Relaxed structures from a DFT study of Ga on Si's site at the 30° Shockley partial in Si (Fd-3m)

They can include metastable forms and reference structures, such as a clean host or a free molecule. Learned potentials proposed many of the starting structures, and made any amorphous part.

The defect in the dipole's cell (GaSi575, charge -1), relaxed in r2SCAN:
576
Lattice="20.5541 -18.8822 0.9265 19.5229 18.8822 -0.7957 0 0 15.3992" pbc="T T T"
Si 11.991 9.029 -0.319
Si 27.567 9.823 -0.265
Si 16.499 5.889 -0.151
Si 25.383 6.671 -0.177
Si 25.362 9.019 -0.185
Si 14.231 9.813 -0.202
Si 14.254 12.181 -0.179
Si 16.551 3.532 -0.086
Si 23.228 3.529 -0.074
Si 23.172 5.882 -0.126
Si 18.725 6.668 -0.124
Si 18.705 9.025 -0.138
Si 20.929 9.806 -0.134
Si 20.939 12.163 -0.104
Si 23.159 12.949 -0.131
Si 16.498 12.955 -0.113
Si 23.195 15.305 -0.065
Si 21.02 2.739 -0.048
Si 16.56 15.315 -0.039
Si 18.802 16.105 -0.015
Si 12.38 -0.412 0.14
Si 18.915 -0.399 0.08
Si 14.552 0.388 0.066
Si 21.12 0.385 0.059
Si 25.768 -2.749 0.249
Si 12.422 -2.78 0.265
Si 28.103 -6.67 0.402
Si 10.289 -6.036 0.435
Si 10.284 -3.728 0.436
Ga 30.337 -3.431 0.425
Si 30.328 -5.849 0.502
Si 8.048 -6.727 0.555
Si 5.878 -2.774 0.671
Si 32.625 -2.708 0.849
Si 5.952 -0.392 0.849
Si 3.788 0.409 0.942
Si 39.551 -0.409 1.069
Si 37.36 0.395 1.122
Si 4.064 2.764 1.163
Si 6.332 3.531 1.243
Si 32.845 -0.38 1.299
Si 6.377 5.895 1.318
Si 33.114 3.605 1.435
Si 33.133 5.943 1.48
Si 8.626 6.65 1.518
Si 28.701 6.716 1.608
Si 28.688 9.053 1.631
Si 10.881 9.836 1.586
Si 9.186 -0.625 1.717
Si 10.95 2.694 1.68
Si 30.906 2.864 1.653
Si 13.136 5.878 1.68
Si 26.504 5.896 1.736
Si 15.355 9.032 1.737
Si 24.253 9.799 1.75
Si 13.174 3.516 1.761
Si 26.549 3.544 1.786
Si 19.842 5.881 1.81
Si 15.367 6.669 1.758
Si 22.06 6.664 1.8
Si 22.037 9.017 1.788
Si 17.588 9.811 1.784
Si 24.254 12.148 1.776
Si 17.605 12.171 1.814
Si 19.836 12.953 1.831
Si 24.481 0.389 1.935
Si 17.68 2.743 1.861
Si 24.351 2.743 1.85
Si 19.897 3.526 1.866
Si 19.889 15.311 1.903
Si 22.114 16.107 1.885
Si 15.597 -0.401 2.04
Si 22.275 -0.401 1.975
Si 28.825 -0.384 1.954
Si 11.246 0.367 2.036
Si 17.802 0.39 2.002
Si 17.963 -16.117 2.097
Si 20.188 -15.32 2.079
Si 20.179 -3.535 2.111
Si 15.725 -2.755 2.127
Si 22.396 -2.754 2.114
Si 20.24 -12.962 2.151
Si 15.822 -12.159 2.205
Si 22.47 -12.177 2.167
Si 15.823 -9.81 2.229
Si 22.489 -9.817 2.196
Si 18.039 -9.026 2.192
Si 24.721 -9.037 2.242
Si 18.017 -6.674 2.179
Si 24.717 -6.673 2.22
Si 13.571 -5.907 2.242
Si 20.235 -5.89 2.168
Si 13.527 -3.554 2.191
Si 26.906 -3.514 2.229
Si 11.388 -9.067 2.348
Si 26.948 -5.882 2.292
Si 9.17 -2.885 2.327
Si 29.118 -2.7 2.311
Si 30.894 0.602 2.259
Si 29.202 -9.851 2.4
Si 11.376 -6.729 2.371
Si 31.446 -6.67 2.451
Si 6.943 -5.957 2.5
Si 6.962 -3.618 2.546
Si 33.694 -5.9 2.662
Si 33.764 -3.532 2.736
Si 7.257 0.366 2.697
Si 36.025 -2.777 2.831
Si 2.717 -0.406 2.861
Si 0.526 0.398 2.914
Si 36.295 -0.419 3.045
Si 34.134 0.393 3.137
Si 7.477 2.707 3.151
Si 34.202 2.769 3.313
Si 32.028 6.715 3.424
Si 9.748 3.433 3.536
Si 29.791 3.714 3.542
Si 9.753 5.825 3.477
Si 29.788 6.023 3.544
Si 11.994 9.023 3.535
Si 11.99 6.645 3.581
Si 27.582 9.809 3.584
Si 14.318 2.735 3.727
Si 27.648 2.777 3.718
Si 16.494 5.884 3.699
Si 23.182 5.882 3.722
Si 18.72 6.666 3.727
Si 25.393 6.674 3.67
Si 18.705 9.024 3.711
Si 25.368 9.024 3.664
Si 14.23 9.816 3.652
Si 20.93 9.808 3.715
Si 14.25 12.186 3.672
Si 20.945 12.165 3.744
Si 16.494 12.954 3.744
Si 23.168 12.951 3.717
Si 27.694 0.415 3.836
Si 21.027 2.741 3.799
Si 16.543 3.526 3.766
Si 23.235 3.528 3.773
Si 16.559 15.314 3.825
Si 23.217 15.309 3.781
Si 18.796 16.105 3.847
Si 18.957 -0.396 3.918
Si 25.525 -0.398 3.911
Si 14.439 0.385 3.947
Si 21.161 0.388 3.896
Si 21.275 -16.116 3.997
Si 16.885 -15.312 4.047
Si 23.518 -15.32 4.022
Si 19.056 -2.75 4.025
Si 12.226 -0.43 4.046
Si 16.919 -12.957 4.112
Si 23.577 -12.961 4.095
Si 19.138 -12.171 4.085
Si 19.147 -9.815 4.114
Si 21.37 -9.032 4.117
Si 21.352 -6.676 4.102
Si 16.903 -5.893 4.104
Si 23.578 -5.896 4.128
Si 16.848 -3.541 4.051
Si 23.516 -3.539 4.069
Si 12.415 -2.776 4.122
Si 25.732 -2.748 4.103
Si 25.819 -12.184 4.16
Si 12.509 -9.836 4.244
Si 25.846 -9.816 4.181
Si 14.714 -9.03 4.164
Si 14.693 -6.681 4.155
Si 28.096 -6.653 4.245
Si 28.087 -9.034 4.296
Si 10.245 -5.916 4.292
Si 30.336 -5.832 4.338
Si 10.225 -3.555 4.299
Si 30.332 -3.44 4.281
Si 8.046 -6.727 4.407
Si 5.92 -2.792 4.514
Si 6.133 -0.43 4.637
Si 32.627 -2.736 4.652
Si 3.925 0.392 4.745
Si 30.936 0.608 4.713
Si 32.988 -0.405 5.028
Si 39.496 -0.407 4.962
Si 37.304 0.395 5.026
Si 4.084 2.757 5.003
Si 6.347 3.522 5.077
Si 6.386 5.891 5.159
Si 33.132 3.613 5.257
Si 33.139 5.949 5.326
Si 30.932 2.86 5.372
Si 8.632 6.649 5.362
Si 10.877 9.846 5.428
Si 10.923 2.68 5.545
Si 13.128 5.866 5.535
Si 28.697 6.721 5.506
Si 28.688 9.057 5.505
Si 13.16 3.499 5.617
Si 26.539 3.554 5.64
Si 26.497 5.904 5.596
Si 15.361 6.661 5.609
Si 22.061 6.664 5.645
Si 15.354 9.025 5.586
Si 22.037 9.016 5.635
Si 17.589 9.805 5.634
Si 24.252 9.798 5.599
Si 24.25 12.146 5.629
Si 28.984 -0.359 5.685
Si 17.684 2.745 5.707
Si 24.344 2.746 5.709
Si 19.9 3.527 5.713
Si 19.844 5.882 5.657
Si 17.61 12.165 5.661
Si 19.841 12.951 5.678
Si 19.901 15.309 5.749
Si 22.127 16.108 5.727
Si 15.632 -0.403 5.844
Si 17.827 0.392 5.822
Si 24.443 0.392 5.83
Si 20.183 -15.318 5.937
Si 22.246 -0.401 5.854
Si 17.955 -16.117 5.957
Si 20.237 -12.96 6.004
Si 22.466 -12.172 6.02
Si 22.489 -9.812 6.047
Si 18.039 -9.026 6.044
Si 18.014 -6.673 6.033
Si 20.231 -5.891 6.021
Si 13.533 -3.558 6.04
Si 20.17 -3.536 5.966
Si 15.729 -2.756 5.967
Si 22.383 -2.754 5.972
Si 11.09 0.348 5.987
Si 15.826 -12.156 6.051
Si 15.823 -9.807 6.08
Si 24.723 -9.03 6.094
Si 24.718 -6.667 6.069
Si 13.576 -5.91 6.084
Si 26.953 -5.875 6.142
Si 26.918 -3.507 6.059
Si 29.159 -2.692 6.135
Si 29.203 -9.849 6.249
Si 11.388 -9.069 6.174
Si 11.379 -6.733 6.172
Si 31.443 -6.651 6.311
Si 9.145 -2.874 6.305
Si 6.937 -5.96 6.354
Si 6.945 -3.623 6.425
Si 33.69 -5.895 6.519
Si 33.727 -3.525 6.601
Si 35.993 -2.767 6.679
Si 2.781 -0.405 6.659
Si 0.588 0.398 6.725
Si 7.092 0.395 6.651
Si 36.153 -0.401 6.936
Si 9.142 -0.622 6.961
Si 33.943 0.417 7.045
Si 7.449 2.725 7.021
Si 34.157 2.78 7.167
Si 9.746 5.832 7.33
Si 32.029 6.715 7.273
Si 9.733 3.443 7.392
Si 29.851 3.543 7.378
Si 29.83 5.904 7.386
Si 11.985 6.651 7.428
Si 11.991 9.032 7.381
Si 27.567 9.825 7.435
Si 16.5 5.888 7.549
Si 25.38 6.676 7.523
Si 25.361 9.023 7.515
Si 14.232 9.813 7.498
Si 14.255 12.181 7.521
Si 27.852 0.419 7.627
Si 14.333 2.732 7.573
Si 27.659 2.766 7.554
Si 16.551 3.531 7.614
Si 23.225 3.531 7.625
Si 23.171 5.884 7.574
Si 18.726 6.667 7.576
Si 18.707 9.024 7.562
Si 20.931 9.806 7.566
Si 20.94 12.163 7.596
Si 23.16 12.949 7.569
Si 16.499 12.954 7.586
Si 23.199 15.305 7.635
Si 25.637 -0.395 7.727
Si 21.017 2.741 7.651
Si 16.558 15.314 7.661
Si 18.802 16.106 7.685
Si 21.29 -16.115 7.841
Si 12.38 -0.413 7.839
Si 18.912 -0.398 7.779
Si 14.552 0.386 7.766
Si 21.116 0.387 7.758
Si 16.86 -15.319 7.901
Si 23.53 -15.322 7.862
Si 23.583 -12.962 7.939
Si 19.131 -12.174 7.937
Si 16.836 -3.539 7.903
Si 23.531 -3.533 7.91
Si 19.042 -2.752 7.877
Si 25.758 -2.746 7.948
Si 16.909 -12.961 7.964
Si 25.825 -12.19 8.005
Si 19.147 -9.817 7.964
Si 25.847 -9.82 8.029
Si 14.707 -9.035 8.015
Si 21.371 -9.031 7.968
Si 14.682 -6.685 8.008
Si 21.356 -6.673 7.951
Si 16.892 -5.893 7.956
Si 23.583 -5.892 7.978
Si 12.422 -2.78 7.965
Si 12.493 -9.821 8.095
Si 28.086 -9.036 8.147
Si 28.089 -6.654 8.1
Si 10.289 -6.036 8.135
Si 10.284 -3.728 8.136
Si 30.325 -3.439 8.139
Si 30.326 -5.832 8.202
Si 8.049 -6.726 8.255
Si 5.882 -2.773 8.371
Si 32.598 -2.718 8.533
Si 5.954 -0.392 8.549
Si 3.79 0.41 8.642
Si 39.551 -0.408 8.769
Si 37.359 0.395 8.823
Si 4.065 2.765 8.863
Si 6.333 3.532 8.943
Si 32.82 -0.377 8.986
Si 6.378 5.897 9.018
Si 33.114 3.606 9.135
Si 33.133 5.944 9.18
Si 8.627 6.651 9.217
Si 28.7 6.717 9.308
Si 28.688 9.055 9.331
Si 10.877 9.844 9.279
Si 9.187 -0.625 9.416
Si 10.95 2.693 9.379
Si 30.905 2.872 9.351
Si 13.137 5.875 9.377
Si 26.502 5.9 9.434
Si 15.356 9.032 9.437
Si 24.348 2.745 9.548
Si 13.175 3.513 9.459
Si 26.545 3.549 9.482
Si 19.842 5.881 9.51
Si 15.367 6.669 9.457
Si 22.059 6.664 9.5
Si 22.037 9.017 9.488
Si 17.589 9.81 9.483
Si 24.253 9.8 9.451
Si 24.254 12.149 9.476
Si 17.606 12.17 9.514
Si 19.837 12.953 9.529
Si 28.827 -0.378 9.638
Si 24.476 0.391 9.633
Si 17.68 2.743 9.562
Si 19.897 3.526 9.567
Si 19.893 15.31 9.6
Si 22.117 16.107 9.582
Si 15.597 -0.402 9.741
Si 22.271 -0.4 9.672
Si 11.247 0.367 9.736
Si 17.801 0.39 9.702
Si 17.963 -16.118 9.797
Si 20.189 -15.32 9.779
Si 20.173 -3.536 9.808
Si 15.724 -2.755 9.828
Si 22.388 -2.753 9.811
Si 20.24 -12.962 9.851
Si 15.821 -12.159 9.905
Si 22.47 -12.177 9.867
Si 15.822 -9.81 9.929
Si 22.488 -9.817 9.896
Si 18.038 -9.027 9.892
Si 24.721 -9.037 9.943
Si 18.016 -6.674 9.878
Si 24.711 -6.674 9.921
Si 13.57 -5.907 9.942
Si 20.233 -5.89 9.868
Si 13.526 -3.554 9.892
Si 26.902 -3.522 9.915
Si 11.387 -9.066 10.048
Si 26.943 -5.886 10
Si 9.171 -2.885 10.027
Si 29.131 -2.706 9.993
Si 30.888 0.613 9.964
Si 29.202 -9.848 10.102
Si 11.375 -6.728 10.071
Si 31.446 -6.653 10.168
Si 6.943 -5.957 10.2
Si 6.963 -3.618 10.247
Si 33.698 -5.902 10.365
Si 33.738 -3.536 10.448
Si 7.258 0.366 10.397
Si 36.011 -2.775 10.521
Si 2.718 -0.406 10.559
Si 0.527 0.398 10.613
Si 36.287 -0.42 10.742
Si 34.12 0.378 10.839
Si 7.478 2.707 10.85
Si 34.196 2.76 11.01
Si 32.027 6.715 11.124
Si 9.748 3.433 11.235
Si 29.79 3.715 11.242
Si 9.753 5.825 11.176
Si 29.787 6.024 11.243
Si 11.995 9.021 11.228
Si 11.991 6.643 11.273
Si 14.23 9.817 11.35
Si 27.582 9.809 11.285
Si 14.318 2.735 11.427
Si 27.647 2.776 11.405
Si 16.493 5.884 11.399
Si 23.182 5.882 11.422
Si 18.72 6.666 11.427
Si 25.393 6.674 11.37
Si 18.705 9.024 11.411
Si 25.368 9.024 11.364
Si 20.929 9.808 11.415
Si 14.248 12.188 11.382
Si 20.945 12.165 11.443
Si 16.494 12.955 11.441
Si 23.167 12.951 11.417
Si 27.688 0.414 11.527
Si 21.027 2.741 11.499
Si 16.543 3.526 11.466
Si 23.236 3.527 11.474
Si 16.558 15.315 11.515
Si 23.217 15.309 11.48
Si 18.795 16.105 11.537
Si 18.957 -0.396 11.617
Si 25.52 -0.399 11.605
Si 14.439 0.385 11.648
Si 21.161 0.388 11.597
Si 21.276 -16.116 11.697
Si 16.88 -15.317 11.746
Si 23.518 -15.321 11.721
Si 19.056 -2.75 11.726
Si 12.226 -0.43 11.746
Si 16.917 -12.96 11.811
Si 23.576 -12.961 11.795
Si 19.136 -12.173 11.785
Si 19.146 -9.816 11.813
Si 21.369 -9.033 11.817
Si 21.352 -6.676 11.802
Si 16.903 -5.893 11.804
Si 23.577 -5.897 11.831
Si 16.849 -3.541 11.751
Si 23.517 -3.54 11.756
Si 12.415 -2.776 11.823
Si 25.732 -2.748 11.799
Si 25.818 -12.185 11.86
Si 12.509 -9.836 11.944
Si 25.846 -9.817 11.882
Si 14.713 -9.03 11.864
Si 14.693 -6.681 11.855
Si 28.086 -9.035 12
Si 28.095 -6.654 11.954
Si 10.245 -5.916 11.993
Si 10.225 -3.555 12
Si 30.325 -3.441 11.983
Si 8.046 -6.727 12.107
Si 30.333 -5.833 12.058
Si 5.92 -2.792 12.213
Si 6.132 -0.43 12.336
Si 32.619 -2.74 12.374
Si 3.925 0.391 12.445
Si 30.925 0.607 12.419
Si 32.977 -0.408 12.737
Si 39.492 -0.408 12.657
Si 37.299 0.394 12.725
Si 4.083 2.755 12.702
Si 6.346 3.52 12.776
Si 6.385 5.888 12.859
Si 33.131 3.611 12.956
Si 33.139 5.948 13.025
Si 30.93 2.86 13.072
Si 8.631 6.648 13.061
Si 10.882 9.835 13.12
Si 10.922 2.68 13.244
Si 13.126 5.868 13.233
Si 28.697 6.72 13.207
Si 28.688 9.056 13.205
Si 13.159 3.5 13.315
Si 26.543 3.546 13.338
Si 26.499 5.898 13.294
Si 15.36 6.662 13.308
Si 22.062 6.663 13.345
Si 15.353 9.025 13.285
Si 22.036 9.016 13.336
Si 17.587 9.806 13.333
Si 24.252 9.797 13.299
Si 24.249 12.145 13.33
Si 28.963 -0.361 13.368
Si 17.685 2.745 13.407
Si 24.346 2.743 13.408
Si 19.901 3.527 13.413
Si 19.844 5.881 13.357
Si 17.609 12.166 13.361
Si 19.84 12.952 13.376
Si 19.896 15.31 13.444
Si 22.124 16.107 13.424
Si 15.632 -0.402 13.545
Si 17.828 0.392 13.522
Si 24.447 0.389 13.531
Si 20.181 -15.319 13.636
Si 22.25 -0.402 13.553
Si 17.953 -16.118 13.656
Si 20.236 -12.961 13.703
Si 22.465 -12.173 13.72
Si 22.489 -9.813 13.746
Si 18.039 -9.026 13.743
Si 18.016 -6.673 13.732
Si 20.232 -5.891 13.721
Si 13.534 -3.557 13.74
Si 20.177 -3.536 13.664
Si 26.918 -3.499 13.744
Si 15.731 -2.756 13.668
Si 22.393 -2.755 13.669
Si 11.089 0.348 13.686
Si 15.826 -12.156 13.75
Si 15.824 -9.808 13.779
Si 24.722 -9.031 13.795
Si 24.723 -6.666 13.77
Si 13.576 -5.91 13.785
Si 29.138 -2.673 13.818
Si 11.388 -9.07 13.874
Si 11.379 -6.733 13.872
Si 26.957 -5.871 13.851
Si 29.203 -9.852 13.951
Si 31.441 -6.673 14.026
Si 9.144 -2.874 14.006
Si 6.936 -5.96 14.054
Si 6.944 -3.623 14.125
Si 33.683 -5.891 14.225
Si 33.742 -3.518 14.321
Si 36.003 -2.769 14.369
Si 2.778 -0.405 14.357
Si 0.585 0.397 14.423
Si 7.091 0.394 14.351
Si 36.152 -0.404 14.635
Si 9.141 -0.622 14.661
Si 7.448 2.724 14.721
Si 33.943 0.419 14.75
Si 34.158 2.78 14.866
Si 9.746 5.831 15.03
Si 32.03 6.714 14.972
Si 9.732 3.443 15.091
Si 29.851 3.54 15.081
Si 29.831 5.901 15.086
Si 11.985 6.65 15.128
Si 27.857 0.412 15.332
Si 14.331 2.735 15.273
Si 27.66 2.758 15.256
Si 25.641 -0.398 15.429
Si 21.288 -16.117 15.54
Si 16.86 -15.319 15.6
Si 23.527 -15.326 15.561
Si 23.579 -12.967 15.638
Si 19.131 -12.174 15.637
Si 16.841 -3.538 15.603
Si 23.54 -3.532 15.611
Si 19.048 -2.752 15.577
Si 16.909 -12.961 15.663
Si 25.82 -12.197 15.704
Si 19.148 -9.816 15.664
Si 25.843 -9.83 15.728
Si 14.708 -9.035 15.715
Si 21.371 -9.031 15.668
Si 14.683 -6.685 15.708
Si 21.359 -6.673 15.651
Si 16.894 -5.892 15.656
Si 23.586 -5.891 15.678
Si 12.494 -9.822 15.794
Si 28.076 -9.044 15.846
